Relaxed point defects in ScHo3Be4Si4 (P-3m1)

Each is one defect in a periodic cell, named by the atoms that it adds and removes. Nearby atoms may have rearranged, and its site needn't be the most stable one. Unless it was free, the lattice is the bulk crystal's, which may come from another functional.

One Ho vacancy (Be28Ho20Sc7Si28), relaxed in r2SCAN:
83
Lattice="-7.6639 -6.6371 0 9.5799 -3.3186 0 0 0 15.6718" pbc="T T T"
Sc -3.83 -6.625 0.003
Sc -0.012 -6.642 0.003
Sc 3.843 -6.639 0.006
Sc -1.906 -3.326 0.003
Sc 1.909 -3.327 0.006
Sc 5.744 -3.308 0.006
Sc 0 0 0.04
Si -0.01 -8.845 1.797
Be 1.914 -7.751 1.771
Be -1.913 -7.747 1.811
Si -5.739 -5.524 1.797
Si -1.916 -5.531 1.831
Si 1.919 -5.539 1.836
Si 5.754 -5.524 1.836
Be -3.837 -4.425 1.811
Be 0.002 -4.42 1.811
Be 3.832 -4.425 1.823
Be 7.672 -4.422 1.771
Si 0.001 -2.223 1.797
Si 3.823 -2.21 1.836
Be 1.91 -1.1 1.771
Ho -3.821 -6.636 3.828
Ho -0.006 -6.628 3.828
Ho 3.838 -6.626 3.829
Ho -1.921 -3.328 3.828
Ho 1.923 -3.329 3.829
Ho 5.735 -3.319 3.829
Be 0.01 -8.856 5.849
Si -1.906 -7.745 5.818
Be -5.758 -5.536 5.849
Be -1.916 -5.531 5.821
Be 1.913 -5.533 5.835
Be 5.751 -5.532 5.835
Si -3.839 -4.432 5.818
Si -0.003 -4.415 5.818
Si 3.832 -4.425 5.826
Be 0.001 -2.201 5.849
Be 3.831 -2.209 5.835
Si 1.916 -7.73 5.858
Si 7.653 -4.432 5.858
Si 1.927 -1.113 5.858
Ho -3.827 -6.645 7.829
Ho 0.004 -6.629 7.829
Ho 3.824 -6.633 7.834
Ho -1.925 -3.319 7.829
Ho 1.923 -3.314 7.834
Ho 5.749 -3.327 7.834
Ho 0 0 7.806
Si 0.001 -8.85 9.834
Be -1.915 -7.744 9.843
Be 1.916 -7.744 9.841
Si -5.749 -5.532 9.834
Si -1.916 -5.531 9.835
Si 1.915 -5.528 9.842
Si 5.746 -5.533 9.842
Be -3.833 -4.425 9.843
Be 0 -4.423 9.843
Be 3.832 -4.425 9.84
Be 7.664 -4.425 9.841
Si 0 -2.211 9.834
Si 3.835 -2.213 9.842
Be 1.916 -1.106 9.841
Ho -3.835 -6.639 11.845
Ho 0.004 -6.639 11.845
Ho 3.831 -6.64 11.846
Ho -1.916 -3.314 11.845
Ho 1.914 -3.317 11.846
Ho 5.75 -3.318 11.846
Ho 0 0 11.849
Si -1.92 -7.742 13.845
Si -3.829 -4.422 13.845
Si 0.001 -4.429 13.845
Be -0.001 -8.85 13.864
Si 1.916 -7.743 13.856
Be -5.747 -5.53 13.864
Be -1.916 -5.531 13.863
Be 1.916 -5.532 13.859
Be 5.749 -5.53 13.859
Si 3.832 -4.425 13.859
Si 7.664 -4.425 13.856
Be 0.001 -2.214 13.864
Be 3.831 -2.211 13.859
Si 1.916 -1.106 13.856

One Sc vacancy (Be28Ho21Sc6Si28), relaxed in r2SCAN:
83
Lattice="-7.6639 -6.6371 0 9.5799 -3.3186 0 0 0 15.6718" pbc="T T T"
Sc -3.771 -6.635 0.001
Sc -0.032 -6.586 0.001
Sc 3.861 -6.584 -0.001
Sc -1.945 -3.372 0.001
Sc 1.948 -3.37 -0.001
Sc 5.687 -3.321 -0.001
Be 1.915 -7.759 1.745
Be 7.678 -4.418 1.745
Be 1.903 -1.097 1.745
Si -0.024 -8.837 1.799
Be -1.921 -7.745 1.826
Si -5.725 -5.517 1.799
Si -1.916 -5.531 1.833
Si 1.92 -5.542 1.811
Si 5.755 -5.522 1.811
Be -3.831 -4.419 1.826
Be 0.005 -4.428 1.826
Be 3.832 -4.425 1.817
Si 0.001 -2.239 1.799
Si 3.82 -2.211 1.811
Ho -3.841 -6.628 3.817
Ho -0.003 -6.65 3.817
Ho 3.84 -6.643 3.812
Ho -1.903 -3.315 3.817
Ho 1.907 -3.322 3.812
Ho 5.749 -3.309 3.812
Ho 0 0 3.754
Be 0.001 -8.851 5.819
Si -1.919 -7.742 5.832
Si 1.917 -7.747 5.819
Be -5.749 -5.531 5.819
Be -1.916 -5.531 5.826
Be 1.916 -5.534 5.83
Be 5.751 -5.529 5.83
Si -3.829 -4.422 5.832
Si 0 -4.428 5.832
Si 3.832 -4.425 5.823
Si 7.667 -4.422 5.819
Be 0.001 -2.211 5.819
Be 3.829 -2.211 5.83
Si 1.912 -1.105 5.819
Ho -3.835 -6.639 7.836
Ho 0.003 -6.639 7.836
Ho 3.832 -6.64 7.836
Ho -1.916 -3.315 7.836
Ho 1.913 -3.317 7.836
Ho 5.751 -3.317 7.836
Ho 0 0 7.836
Be -1.913 -7.745 9.842
Si -1.916 -5.531 9.849
Si 1.915 -5.527 9.84
Si 5.745 -5.533 9.84
Be -3.835 -4.427 9.842
Be 0 -4.421 9.842
Be 3.832 -4.425 9.845
Si 3.835 -2.214 9.84
Si 0.004 -8.851 9.853
Be 1.915 -7.745 9.853
Si -5.751 -5.534 9.853
Be 7.665 -4.425 9.853
Si -0.001 -2.208 9.853
Be 1.915 -1.105 9.853
Ho -3.833 -6.647 11.86
Ho 0.009 -6.633 11.86
Ho 3.819 -6.641 11.855
Ho -1.924 -3.313 11.86
Ho 1.919 -3.306 11.855
Ho 5.757 -3.328 11.855
Ho 0 0 11.917
Be 1.911 -5.527 13.846
Be 5.747 -5.537 13.846
Si 3.832 -4.425 13.839
Be 3.837 -2.21 13.846
Be 0.013 -8.858 13.927
Si -1.904 -7.745 13.861
Si 1.915 -7.717 13.873
Be -5.762 -5.538 13.927
Be -1.916 -5.531 13.855
Si -3.839 -4.434 13.861
Si -0.004 -4.414 13.861
Si 7.641 -4.439 13.873
Be 0.001 -2.197 13.927
Si 1.94 -1.119 13.873

One Be vacancy (Be27Ho21Sc7Si28), relaxed in r2SCAN:
83
Lattice="-7.6639 -6.6371 0 9.5799 -3.3186 0 0 0 15.6718" pbc="T T T"
Sc 1.915 -9.952 0.04
Sc -3.833 -6.64 0.017
Sc 0.004 -6.638 0.04
Sc 3.83 -6.64 0.04
Sc -1.916 -3.319 0.005
Sc 1.919 -3.318 0.017
Sc 5.746 -3.316 0.017
Si -0.027 -8.859 1.814
Be -1.921 -7.746 1.81
Si -5.727 -5.55 1.814
Si -1.906 -5.523 1.818
Si 1.922 -5.503 1.814
Si 5.75 -5.543 1.818
Be -3.829 -4.439 1.807
Be 0.011 -4.415 1.807
Be 3.833 -4.419 1.81
Be 7.65 -4.42 1.807
Si -0.011 -2.208 1.818
Si 3.832 -2.212 1.82
Be 1.92 -1.109 1.81
Ho -3.833 -6.637 3.814
Ho 0 -6.635 3.788
Ho 3.834 -6.638 3.788
Ho -1.916 -3.319 3.822
Ho 1.917 -3.319 3.814
Ho 5.748 -3.318 3.814
Ho -0.002 -0.002 3.788
Be 0.003 -8.847 5.815
Si -1.915 -7.74 5.821
Si 1.916 -7.743 5.814
Be -5.751 -5.53 5.815
Be -1.918 -5.529 5.826
Be 1.917 -5.534 5.815
Be 5.751 -5.53 5.826
Si -3.833 -4.423 5.823
Si -0.001 -4.426 5.823
Si 3.834 -4.428 5.821
Si 7.666 -4.425 5.823
Be -0.001 -2.215 5.826
Be 3.832 -2.212 5.819
Si 1.912 -1.107 5.821
Ho -3.832 -6.637 7.829
Ho -0.001 -6.637 7.83
Ho 3.832 -6.636 7.83
Ho -1.916 -3.319 7.829
Ho 1.916 -3.319 7.829
Ho 5.748 -3.318 7.829
Ho 0 0 7.83
Si 0.001 -8.85 9.839
Be -1.915 -7.744 9.84
Be 1.916 -7.743 9.84
Si -5.748 -5.53 9.839
Si -1.916 -5.531 9.839
Si 1.915 -5.532 9.839
Si 5.748 -5.531 9.839
Be -3.832 -4.424 9.84
Be -0.001 -4.425 9.84
Be 3.831 -4.425 9.84
Be 7.665 -4.425 9.84
Si 0 -2.213 9.839
Si 3.832 -2.212 9.839
Be 1.916 -1.105 9.84
Ho -3.832 -6.638 11.851
Ho -0.002 -6.636 11.851
Ho 3.834 -6.636 11.851
Ho -1.916 -3.319 11.851
Ho 1.917 -3.318 11.851
Ho 5.747 -3.318 11.851
Ho 0 -0.002 11.851
Be 0.004 -8.846 13.888
Si -1.915 -7.741 13.863
Si 1.916 -7.743 13.864
Be -5.753 -5.529 13.888
Be -1.918 -5.529 13.864
Be 1.917 -5.536 13.888
Be 5.751 -5.53 13.864
Si -3.833 -4.424 13.862
Si 0 -4.426 13.862
Si 3.834 -4.427 13.863
Si 7.665 -4.424 13.862
Be 0 -2.215 13.864
Be 3.832 -2.212 13.873
Si 1.913 -1.106 13.863

One Si vacancy (Be28Ho21Sc7Si27), relaxed in r2SCAN:
83
Lattice="-7.6639 -6.6371 0 9.5799 -3.3186 0 0 0 15.6718" pbc="T T T"
Si 0.004 -8.847 1.82
Be -1.918 -7.74 1.806
Be 1.916 -7.743 1.834
Si -5.753 -5.529 1.82
Si -1.918 -5.53 1.815
Si 1.916 -5.536 1.82
Si 5.75 -5.529 1.815
Be -3.833 -4.423 1.805
Be -0.001 -4.427 1.805
Be 3.836 -4.425 1.806
Be 7.666 -4.425 1.805
Si 0 -2.215 1.815
Si 3.832 -2.212 1.815
Be 1.914 -1.109 1.806
Ho -3.842 -6.631 3.812
Ho -0.028 -6.625 3.807
Ho 3.856 -6.619 3.807
Ho -1.916 -3.319 3.813
Ho 1.915 -3.33 3.812
Ho 5.758 -3.313 3.812
Ho 0.004 -0.03 3.807
Be -0.031 -8.867 5.832
Si -1.904 -7.735 5.833
Be -5.717 -5.549 5.832
Be -1.945 -5.529 5.831
Be 1.916 -5.495 5.832
Be 5.765 -5.507 5.831
Si -0.012 -4.454 5.834
Si -3.851 -4.4 5.834
Si 3.833 -4.44 5.833
Si 7.695 -4.421 5.834
Be 0.012 -2.239 5.831
Be 3.832 -2.212 5.831
Si 1.903 -1.1 5.833
Ho -1.916 -3.319 7.849
Ho -3.842 -6.631 7.851
Ho -0.028 -6.625 7.856
Ho 3.857 -6.619 7.856
Ho 1.916 -3.33 7.851
Ho 5.758 -3.313 7.851
Ho 0.003 -0.03 7.856
Si 0.004 -8.847 9.838
Be -1.918 -7.74 9.846
Be 1.916 -7.743 9.824
Si -5.752 -5.529 9.838
Si -1.919 -5.53 9.845
Si 1.916 -5.536 9.838
Si 5.75 -5.529 9.845
Be -3.833 -4.423 9.847
Be -0.001 -4.427 9.847
Be 3.836 -4.424 9.846
Be 7.666 -4.425 9.847
Si 0.001 -2.215 9.845
Si 3.832 -2.212 9.844
Be 1.915 -1.11 9.846
Ho -3.834 -6.638 11.847
Ho -0.001 -6.638 11.847
Ho 3.832 -6.636 11.847
Ho -1.916 -3.319 11.849
Ho 1.918 -3.32 11.847
Ho 5.748 -3.316 11.847
Ho 0.001 -0.001 11.847
Si -1.916 -7.743 13.85
Si 1.916 -7.743 13.849
Si 3.832 -4.425 13.85
Si 1.916 -1.107 13.85
Be 0 -8.85 13.863
Be -5.748 -5.531 13.863
Be -1.916 -5.531 13.86
Be 1.916 -5.531 13.863
Be 5.748 -5.531 13.86
Si -3.832 -4.424 13.85
Si -0.001 -4.425 13.85
Si 7.665 -4.425 13.85
Be 0 -2.212 13.86
Be 3.832 -2.212 13.861
Sc -3.834 -6.639 15.669
Sc -0.002 -6.638 15.668
Sc 3.832 -6.636 15.668
Sc -1.916 -3.319 15.667
Sc 1.919 -3.319 15.669
Sc 5.747 -3.316 15.669
Sc 0.001 -0.001 15.668
